Relaxed surfaces of BaSnBi2Mg4 (R-3m)

Miller indices refer to the conventional cell with roughly a = 4.8 Å, c = 36.9 Å. A slab's termination, or an adsorbate's site, needn't be the most stable one. Unless it was free, the lattice is the bulk crystal's, which may come from another functional.

A (10-14) slab (3 Ba, 6 Bi, 12 Mg and 3 Sn atoms), relaxed in r2SCAN:
24
Lattice="4.8419 0 0 0 13.4486 0 0 0 25.8685" pbc="T T F"
Mg 0 5.872 8.352
Mg 2.421 1.765 8.637
Bi 2.421 7.349 8.64
Sn 0 3.173 9.129
Ba 0 9.951 9.074
Bi 2.421 12.496 9.4
Mg 2.421 4.64 10.065
Mg 0 0.442 10.427
Mg 2.421 7.632 11.64
Mg 0 3.511 12.07
Bi 0 9.109 12.486
Sn 2.421 4.981 12.934
Ba 2.421 11.705 12.934
Bi 0 0.853 13.382
Mg 0 6.451 13.798
Mg 2.421 2.33 14.229
Mg 0 9.52 15.442
Mg 2.421 5.323 15.804
Bi 2.421 10.915 16.469
Sn 0 6.789 16.739
Ba 0 0.012 16.794
Bi 2.421 2.614 17.229
Mg 2.421 8.197 17.232
Mg 0 4.09 17.516

A (0001) slab (1 Ba, 2 Bi, 4 Mg and 1 Sn atoms), relaxed in r2SCAN with the first 3 atoms held:
8
Lattice="4.8419 0 0 -2.4209 4.1932 0 0 0 26.0443" pbc="T T F"
Mg 0 2.795 11.785
Bi 2.421 1.398 12.748
Ba 0 0 14.965
Mg 0 0 8.195
Sn 0 2.795 8.782
Mg 2.421 1.398 9.829
Bi 0 2.795 17.309
Mg 2.421 1.398 17.888

A (10-17) slab (4 Ba, 8 Bi, 16 Mg and 4 Sn atoms), relaxed in r2SCAN with the first 12 atoms held:
32
Lattice="4.8419 0 0 -2.4209 15.6632 0 0 0 28.0526" pbc="T T F"
Mg 2.421 9.415 11.664
Bi 0 2.582 11.761
Mg 2.421 12.713 12.606
Sn 0 14.327 13.105
Mg 0 0.278 13.604
Bi 2.421 10.409 14.449
Mg 0 3.576 14.545
Ba 0 7.805 14.742
Mg 0 12.034 14.939
Bi 2.421 5.201 15.035
Mg 0 15.332 15.881
Sn 0 1.283 16.379
Bi 2.421 5.086 7.819
Ba 0 2.601 8.124
Mg 2.421 14.146 8.394
Bi 0 15.632 8.382
Mg 0 6.382 8.525
Mg 0 10.279 9.632
Sn 2.421 11.728 9.806
Mg 0 13.387 10.375
Bi 0 7.831 11.096
Mg 2.421 0.966 11.234
Ba 2.421 5.156 11.442
Mg 2.421 2.976 16.938
Mg 2.421 6.222 17.818
Bi 0 12.996 17.81
Mg 2.421 14.483 17.778
Ba 2.421 10.364 18.029
Bi 0 7.879 18.377
Mg 0 2.508 19.021
Sn 2.421 3.861 19.734
Mg 0 5.438 19.836

A (10-11) slab (6 Ba, 12 Bi, 24 Mg and 6 Sn atoms), relaxed in r2SCAN:
48
Lattice="9.6838 0 0 -2.4209 12.311 0 0 0 28.2982" pbc="T T F"
Ba 0.006 0.362 7.984
Bi 7.221 2.348 8.918
Bi 2.461 2.363 8.936
Mg 7.281 5.148 9.053
Mg 2.401 5.162 9.087
Sn 4.847 6.354 9.946
Sn -0.006 6.38 9.963
Mg 4.811 9.137 10.092
Mg 0.03 9.154 10.101
Mg 4.851 3.348 10.32
Mg -0.01 3.367 10.336
Bi 2.424 10.467 10.816
Bi 7.258 10.467 10.775
Mg 7.262 7.406 11.298
Mg 2.419 7.459 11.323
Ba 2.454 0.552 12.013
Ba 7.231 0.553 12.018
Mg 0.012 5.748 12.861
Mg 4.83 5.757 12.854
Bi 0.002 2.822 13.289
Bi 4.84 2.836 13.28
Mg 2.429 9.781 13.738
Mg 7.255 9.791 13.792
Sn 2.421 6.87 14.149
Sn 7.263 6.87 14.149
Mg 7.27 3.948 14.506
Mg 2.413 3.958 14.56
Bi 0.001 10.903 15.018
Bi 4.84 10.917 15.01
Mg 0.012 7.982 15.444
Mg 4.83 7.991 15.438
Ba 0.032 0.875 16.28
Ba 4.809 0.876 16.285
Mg 2.423 6.28 16.975
Mg 7.264 6.333 17
Bi 2.418 3.272 17.482
Bi 7.267 3.272 17.523
Mg -0.009 10.391 17.978
Mg 4.852 10.372 17.962
Mg 0.031 4.603 18.206
Mg 4.812 4.585 18.197
Sn 4.848 7.359 18.336
Sn -0.005 7.386 18.352
Mg 2.44 8.577 19.211
Mg 7.244 8.591 19.245
Bi 2.381 11.376 19.363
Bi 7.305 11.391 19.38
Ba 7.257 1.067 20.314
